Relaxed structures: I4/mcm Ta2Ni(211) on I4/mcm Ta2Si(211)

1 cell of Ta2Ni(211) on 1 of Ta2Si(211), with [1-1-1] along [1-1-1]; the film is strained by +3.2% and −0.2% in the plane and −0.9% along its normal. The learned potential PET-MAD placed the film on the substrate, for up to three pairs of terminations. DFT then relaxed up to 6 Å on each side of the interface, with the rest of the substrate held and the rest of the film rigid, and the same atoms of each slab alone.

The interface (10 Ni, 10 Si and 40 Ta atoms), relaxed in r2SCAN+rVV10:
60
Lattice="5.0281 0 0 -1.2361 7.858 0 0 0 35.84" pbc="T T F"
Si 1.903 7.547 6.586
Ta 0.665 3.212 7.103
Ta 0.558 0.17 7.409
Ta 3.107 5.207 7.374
Ta 3.114 2.093 7.726
Si 0.601 5.761 7.689
Si 4.398 3.927 9.162
Ta 1.913 7.488 9.295
Ta 0.609 1.686 9.673
Ta 1.862 4.417 9.744
Ta -0.657 6.376 10.049
Si 3.129 2.119 10.318
Si 1.889 0.301 11.518
Ta -0.585 3.931 11.733
Ta 1.91 5.941 12.105
Ta 4.41 0.733 12.152
Ta 1.867 2.735 12.534
Si -0.612 6.359 12.719
Si 3.167 4.538 13.944
Ta 1.914 0.292 14.147
Ta 4.407 2.299 14.5
Ta 0.652 4.975 14.571
Ta 3.133 6.97 14.942
Si 1.893 2.734 15.165
Si 0.633 0.913 16.372
Ta 3.207 4.52 16.579
Ta 0.668 6.502 16.921
Ta 3.156 1.333 16.994
Ta 0.616 3.392 17.383
Si 3.164 6.921 17.618
Ni 1.941 5.174 18.778
Ta 0.706 0.94 19.003
Ta 3.198 2.938 19.293
Ta -0.532 5.579 19.417
Ta 1.881 7.672 19.77
Ni 0.707 3.393 19.954
Ni 4.471 1.65 21.145
Ta 2.025 5.23 21.366
Ta -0.523 7.271 21.661
Ta 1.977 2.092 21.798
Ta -0.575 4.124 22.113
Ni 2.012 7.715 22.322
Ni 0.761 5.974 23.517
Ta 4.585 1.7 23.726
Ta 2.043 3.748 24.054
Ta 3.297 6.423 24.166
Ta 1.987 0.591 24.487
Ni -0.469 4.196 24.688
Ni 3.299 2.418 25.867
Ta 0.878 6.004 26.102
Ta 4.595 0.168 26.421
Ta 0.785 2.878 26.492
Ta 3.321 4.906 26.862
Ni 2.069 0.608 27.046
Ta 3.334 2.443 28.366
Ni -0.338 6.717 28.364
Ta 0.837 4.413 28.678
Ta 2.177 7.117 28.723
Ta 0.731 1.372 28.989
Ni 3.321 4.842 29.346

The slab of I4/mcm Ta2Si(211) alone (10 Si and 20 Ta atoms), relaxed in r2SCAN+rVV10:
30
Lattice="5.0281 0 0 -1.2361 7.858 0 0 0 25.6" pbc="T T F"
Si 1.903 7.547 7.266
Ta 0.665 3.212 7.783
Ta 0.558 0.17 8.089
Ta 3.107 5.207 8.054
Ta 3.114 2.093 8.406
Si 0.601 5.761 8.369
Si 4.398 3.927 9.842
Ta 1.913 7.488 9.975
Ta 0.609 1.686 10.353
Ta 1.862 4.417 10.424
Ta -0.657 6.376 10.729
Si 3.129 2.119 10.998
Si 1.889 0.301 12.198
Ta -0.585 3.931 12.414
Ta 4.41 0.733 12.832
Ta 1.91 5.941 12.785
Ta 1.849 2.72 13.19
Si -0.61 6.359 13.395
Si 3.177 4.521 14.608
Ta 1.907 0.272 14.877
Ta 4.46 2.233 15.235
Ta 0.672 4.959 15.242
Ta 3.166 7.018 15.619
Si 1.921 2.7 15.793
Ta 3.153 4.548 17.201
Si 0.633 0.86 17.314
Ta 3.164 1.332 17.548
Ta 0.699 6.461 17.513
Ta 0.556 3.39 17.812
Si 3.15 6.888 18.324

The strained slab of I4/mcm Ta2Ni(211) alone (10 Ni and 20 Ta atoms), relaxed in r2SCAN+rVV10:
30
Lattice="5.0281 0 0 -1.2361 7.858 0 0 0 24" pbc="T T F"
Ni 1.982 5.189 6.752
Ta 0.763 0.827 7.096
Ta 3.141 2.978 7.343
Ta -0.535 5.682 7.335
Ni 0.631 3.383 7.699
Ta 1.953 7.649 7.678
Ni 4.463 1.629 9.032
Ta 2.022 5.208 9.227
Ta -0.49 7.221 9.583
Ta 1.958 2.093 9.698
Ta -0.57 4.099 9.994
Ni 2.026 7.692 10.232
Ni 0.772 5.931 11.407
Ta 4.571 1.667 11.619
Ta 2.04 3.707 11.944
Ta 3.294 6.381 12.056
Ta 1.983 0.549 12.377
Ni -0.472 4.154 12.578
Ni 3.296 2.377 13.757
Ta 0.875 5.963 13.991
Ta 4.592 0.126 14.31
Ta 0.781 2.836 14.381
Ta 3.317 4.865 14.752
Ni 2.065 0.566 14.936
Ta 3.331 2.402 16.256
Ni -0.342 6.675 16.254
Ta 0.834 4.371 16.567
Ta 2.173 7.076 16.612
Ta 0.727 1.331 16.879
Ni 3.317 4.8 17.236

The interface (10 Ni, 10 Si and 40 Ta atoms), relaxed in r2SCAN+rVV10:
60
Lattice="5.0281 0 0 -1.2361 7.858 0 0 0 38.4" pbc="T T F"
Si 1.903 7.547 7.409
Ta 0.665 3.212 7.926
Ta 0.558 0.17 8.233
Ta 3.107 5.207 8.197
Ta 3.114 2.093 8.549
Si 0.601 5.761 8.512
Si 4.398 3.927 9.985
Ta 1.913 7.488 10.118
Ta 0.609 1.686 10.496
Ta 1.862 4.417 10.567
Ta -0.657 6.376 10.872
Si 3.129 2.119 11.141
Si 1.889 0.301 12.341
Ta -0.585 3.931 12.557
Ta 1.91 5.941 12.928
Ta 4.41 0.733 12.975
Ta 1.87 2.735 13.357
Si -0.613 6.36 13.53
Si 3.148 4.54 14.788
Ta 1.914 0.301 14.967
Ta 4.398 2.298 15.32
Ta 0.625 4.988 15.388
Ta 3.138 6.985 15.734
Si 1.882 2.743 15.987
Si 0.647 0.909 17.186
Ta 3.177 4.519 17.446
Ta 0.747 6.475 17.736
Ta 3.163 1.333 17.797
Ta 0.6 3.403 18.213
Si 3.224 6.92 18.397
Ta 0.684 0.91 19.8
Ta 3.113 2.93 20.083
Ta -0.418 5.486 20.132
Ta 1.833 7.582 20.494
Ni 0.63 3.26 20.762
Ni 4.372 1.532 21.889
Ta 1.956 5.123 22.009
Ta -0.579 7.144 22.373
Ta 1.9 1.954 22.55
Ta 4.36 4.024 22.836
Ni 1.955 7.59 23.057
Ni 0.701 5.85 24.214
Ta 4.517 1.598 24.447
Ta 1.964 3.653 24.746
Ta 3.233 6.303 24.882
Ta 1.916 0.474 25.201
Ni -0.528 4.075 25.416
Ni 3.232 2.294 26.573
Ta 0.8 5.893 26.819
Ta 4.537 0.049 27.128
Ta 0.722 2.762 27.205
Ta 3.236 4.788 27.562
Ni 2.016 0.491 27.771
Ta 3.331 2.333 29.088
Ni -0.425 6.599 29.088
Ta 0.721 4.299 29.441
Ta 2.099 6.992 29.444
Ta 0.712 1.245 29.716
Ni 3.251 4.774 30.114
Ni 1.981 2.927 31.059

The strained slab of I4/mcm Ta2Ni(211) alone (10 Ni and 20 Ta atoms), relaxed in r2SCAN+rVV10:
30
Lattice="5.0281 0 0 -1.2361 7.858 0 0 0 25.6" pbc="T T F"
Ta 0.66 0.71 7.217
Ta 3.051 2.912 7.511
Ta -0.435 5.547 7.551
Ta 1.819 7.556 7.821
Ni 0.58 3.243 7.872
Ni 4.361 1.543 9.138
Ta 1.958 5.129 9.249
Ta -0.565 7.144 9.698
Ta 1.871 1.993 9.829
Ta 4.375 4.02 10.107
Ni 1.961 7.608 10.351
Ni 0.702 5.851 11.509
Ta 4.516 1.597 11.734
Ta 1.97 3.66 12.033
Ta 3.22 6.296 12.178
Ta 1.918 0.473 12.487
Ni -0.525 4.074 12.703
Ni 3.235 2.292 13.86
Ta 0.802 5.891 14.106
Ta 4.539 0.048 14.415
Ta 0.725 2.761 14.492
Ta 3.238 4.787 14.848
Ni 2.018 0.489 15.058
Ta 3.334 2.332 16.374
Ni -0.422 6.597 16.375
Ta 0.724 4.298 16.728
Ta 2.101 6.99 16.73
Ta 0.714 1.244 17.003
Ni 3.253 4.773 17.4
Ni 1.983 2.925 18.345
